Relaxed structures from a DFT study of CuCp adsorbed on Al-terminated θ-CuAl2(001)

They can include metastable forms and reference structures, such as a clean host or a free molecule. Learned potentials proposed many of the starting structures, and made any amorphous part.

A slab (Al64C5Cu25H5), relaxed in rev-vdW-DF2 with the first 48 atoms held:
99
Lattice="12.0884 0 0 0 12.0884 0 0 0 25" pbc="T T F"
Al 3.979 0.957 6
Al 10.023 0.957 6
Al 0.957 2.065 6
Al 7.001 2.065 6
Al 5.088 3.979 6
Al 11.132 3.979 6
Al 2.065 5.088 6
Al 8.11 5.088 6
Al 3.979 7.001 6
Al 10.023 7.001 6
Al 0.957 8.11 6
Al 7.001 8.11 6
Al 5.088 10.023 6
Al 11.132 10.023 6
Al 2.065 11.132 6
Al 8.11 11.132 6
Cu 0 0 7.218
Cu 6.044 0 7.218
Cu 3.022 3.022 7.218
Cu 9.066 3.022 7.218
Cu 0 6.044 7.218
Cu 6.044 6.044 7.218
Cu 3.022 9.066 7.218
Cu 9.066 9.066 7.218
Al 2.065 0.957 8.435
Al 8.11 0.957 8.435
Al 5.088 2.065 8.435
Al 11.132 2.065 8.435
Al 0.957 3.979 8.435
Al 7.001 3.979 8.435
Al 3.979 5.088 8.435
Al 10.023 5.088 8.435
Al 2.065 7.001 8.435
Al 8.11 7.001 8.435
Al 5.088 8.11 8.435
Al 11.132 8.11 8.435
Al 0.957 10.023 8.435
Al 7.001 10.023 8.435
Al 3.979 11.132 8.435
Al 10.023 11.132 8.435
Cu 0 0 9.653
Cu 6.044 0 9.653
Cu 3.022 3.022 9.653
Cu 9.066 3.022 9.653
Cu 0 6.044 9.653
Cu 6.044 6.044 9.653
Cu 3.022 9.066 9.653
Cu 9.066 9.066 9.653
Al 3.966 0.933 10.79
Al 9.993 0.94 10.806
Al 0.928 2.058 10.809
Al 6.979 2.084 10.818
Al 5.081 3.972 10.795
Al 11.13 3.969 10.827
Al 8.101 5.108 10.832
Al 10.007 6.994 10.81
Al 0.968 8.086 10.813
Al 7.004 8.107 10.826
Al 5.104 9.992 10.811
Al 11.151 9.986 10.824
Al 2.075 11.139 10.805
Al 8.104 11.128 10.844
Al 2.1 5.116 10.881
Al 3.953 7.018 10.936
Cu 2.986 2.987 12.099
Cu 9.047 3.054 12.123
Cu 0.019 6.014 12.143
Cu 5.978 6.067 12.09
Cu 3.023 9.082 12.096
Cu 9.073 9.082 12.128
Cu 6.059 12.069 12.113
Cu 12.085 12.057 12.117
Al 2.084 0.898 13.106
Al 8.121 0.968 13.125
Al 5.082 2.018 13.084
Al 11.07 2.003 13.145
Al 0.83 3.832 13.053
Al 9.919 5.197 13.073
Al 11.131 8.095 13.119
Al 6.897 9.902 13.072
Al 0.919 9.975 13.085
Al 3.971 11.158 13.096
Al 9.97 11.199 13.092
Al 6.989 3.895 13.173
Al 4.164 4.765 13.27
Al 8.078 7.134 13.272
Al 1.876 7.202 13.3
Al 4.978 8.126 13.414
Cu 6.271 5.936 14.456
C 2.87 6.747 15.023
C 3.502 5.334 15.126
C 4.088 7.677 15.245
H 2.819 4.541 15.469
H 3.846 8.661 15.675
H 2.148 6.875 15.86
C 4.718 5.52 15.97
C 5.051 6.866 16.038
H 5.194 4.72 16.541
H 5.826 7.288 16.681

A slab (Al64C5Cu25H5), relaxed in rev-vdW-DF2 with the first 48 atoms held:
99
Lattice="12.0884 0 0 0 12.0884 0 0 0 25" pbc="T T F"
Al 3.979 0.957 6
Al 10.023 0.957 6
Al 0.957 2.065 6
Al 7.001 2.065 6
Al 5.088 3.979 6
Al 11.132 3.979 6
Al 2.065 5.088 6
Al 8.11 5.088 6
Al 3.979 7.001 6
Al 10.023 7.001 6
Al 0.957 8.11 6
Al 7.001 8.11 6
Al 5.088 10.023 6
Al 11.132 10.023 6
Al 2.065 11.132 6
Al 8.11 11.132 6
Cu 0 0 7.218
Cu 6.044 0 7.218
Cu 3.022 3.022 7.218
Cu 9.066 3.022 7.218
Cu 0 6.044 7.218
Cu 6.044 6.044 7.218
Cu 3.022 9.066 7.218
Cu 9.066 9.066 7.218
Al 2.065 0.957 8.435
Al 8.11 0.957 8.435
Al 5.088 2.065 8.435
Al 11.132 2.065 8.435
Al 0.957 3.979 8.435
Al 7.001 3.979 8.435
Al 3.979 5.088 8.435
Al 10.023 5.088 8.435
Al 2.065 7.001 8.435
Al 8.11 7.001 8.435
Al 5.088 8.11 8.435
Al 11.132 8.11 8.435
Al 0.957 10.023 8.435
Al 7.001 10.023 8.435
Al 3.979 11.132 8.435
Al 10.023 11.132 8.435
Cu 0 0 9.653
Cu 6.044 0 9.653
Cu 3.022 3.022 9.653
Cu 9.066 3.022 9.653
Cu 0 6.044 9.653
Cu 6.044 6.044 9.653
Cu 3.022 9.066 9.653
Cu 9.066 9.066 9.653
Al 3.967 0.945 10.822
Al 10.018 0.949 10.821
Al 0.949 2.068 10.804
Al 6.989 2.077 10.822
Al 5.096 3.973 10.819
Al 11.142 3.952 10.817
Al 2.093 5.098 10.816
Al 8.112 5.095 10.803
Al 3.977 6.994 10.805
Al 9.996 6.991 10.817
Al 0.947 8.137 10.817
Al 6.993 8.114 10.821
Al 5.1 10.01 10.822
Al 11.139 10.021 10.804
Al 2.071 11.141 10.819
Al 8.122 11.143 10.822
Cu 0 0.001 12.117
Cu 6.044 0 12.13
Cu 3.023 3.03 12.135
Cu 9.074 3.02 12.135
Cu 0 6.045 12.062
Cu 6.045 6.044 12.117
Cu 3.014 9.067 12.135
Cu 9.065 9.057 12.135
Al 2.076 0.946 13.113
Al 8.155 0.91 13.098
Al 5.133 2.11 13.098
Al 11.175 2.083 13.097
Al 0.933 3.934 13.118
Al 6.99 3.968 13.114
Al 3.965 5.127 13.096
Al 9.979 5.11 13.118
Al 2.113 6.975 13.119
Al 8.128 6.955 13.096
Al 5.098 8.12 13.114
Al 11.158 8.157 13.117
Al 0.916 10.009 13.096
Al 6.956 9.978 13.098
Al 10.013 11.141 13.115
Al 3.934 11.177 13.097
Cu 0.015 6.05 14.462
H 10.264 4.574 16.305
C 0.399 4.895 16.346
C 11.107 5.262 16.308
C 11.03 6.687 16.339
H 10.116 7.276 16.337
H 0.789 3.88 16.37
C 1.171 6.094 16.4
H 2.256 6.152 16.447
C 0.271 7.199 16.396
H 0.549 8.25 16.428

A slab (Al64C5Cu25H5), relaxed in rev-vdW-DF2 with the first 48 atoms held:
99
Lattice="12.0884 0 0 0 12.0884 0 0 0 25" pbc="T T F"
Al 3.979 0.957 6
Al 10.023 0.957 6
Al 0.957 2.065 6
Al 7.001 2.065 6
Al 5.088 3.979 6
Al 11.132 3.979 6
Al 2.065 5.088 6
Al 8.11 5.088 6
Al 3.979 7.001 6
Al 10.023 7.001 6
Al 0.957 8.11 6
Al 7.001 8.11 6
Al 5.088 10.023 6
Al 11.132 10.023 6
Al 2.065 11.132 6
Al 8.11 11.132 6
Cu 0 0 7.218
Cu 6.044 0 7.218
Cu 3.022 3.022 7.218
Cu 9.066 3.022 7.218
Cu 0 6.044 7.218
Cu 6.044 6.044 7.218
Cu 3.022 9.066 7.218
Cu 9.066 9.066 7.218
Al 2.065 0.957 8.435
Al 8.11 0.957 8.435
Al 5.088 2.065 8.435
Al 11.132 2.065 8.435
Al 0.957 3.979 8.435
Al 7.001 3.979 8.435
Al 3.979 5.088 8.435
Al 10.023 5.088 8.435
Al 2.065 7.001 8.435
Al 8.11 7.001 8.435
Al 5.088 8.11 8.435
Al 11.132 8.11 8.435
Al 0.957 10.023 8.435
Al 7.001 10.023 8.435
Al 3.979 11.132 8.435
Al 10.023 11.132 8.435
Cu 0 0 9.653
Cu 6.044 0 9.653
Cu 3.022 3.022 9.653
Cu 9.066 3.022 9.653
Cu 0 6.044 9.653
Cu 6.044 6.044 9.653
Cu 3.022 9.066 9.653
Cu 9.066 9.066 9.653
Al 3.959 0.941 10.813
Al 9.996 0.929 10.848
Al 0.948 2.076 10.82
Al 6.976 2.095 10.788
Al 5.093 3.988 10.824
Al 11.142 3.97 10.82
Al 2.086 5.108 10.807
Al 8.112 5.096 10.825
Al 10.008 6.981 10.813
Al 0.966 8.115 10.824
Al 7 8.131 10.799
Al 5.109 10.022 10.799
Al 11.161 9.998 10.788
Al 2.074 11.135 10.825
Al 3.986 7.008 10.861
Al 8.098 11.12 10.857
Cu 6.027 0.006 12.09
Cu 12.08 0.004 12.132
Cu 3.027 3.017 12.119
Cu 9.071 3.014 12.133
Cu 12.083 6.05 12.119
Cu 6.038 6.085 12.149
Cu 9.072 9.048 12.09
Cu 3.063 9.06 12.149
Al 2.099 0.921 13.112
Al 8.052 0.998 13.105
Al 5.117 2.093 13.098
Al 11.208 2.142 13.089
Al 0.969 3.991 13.12
Al 6.968 3.965 13.113
Al 3.944 5.111 13.117
Al 9.988 5.121 13.112
Al 2.089 6.965 13.116
Al 8.142 6.989 13.119
Al 11.159 8.139 13.098
Al 5.323 8.345 13.068
Al 0.944 9.99 13.113
Al 10.067 11.07 13.107
Al 3.968 11.164 13.119
Al 7.217 10.239 13.368
Cu 8.634 11.655 14.943
C 9.492 0.607 16.738
H 10.179 1.449 16.692
C 8.069 0.689 16.769
H 7.48 1.603 16.763
C 8.661 10.543 16.827
H 10.872 10.925 16.763
C 9.858 11.318 16.77
C 7.552 11.446 16.826
H 8.601 9.459 16.875
H 6.502 11.169 16.88
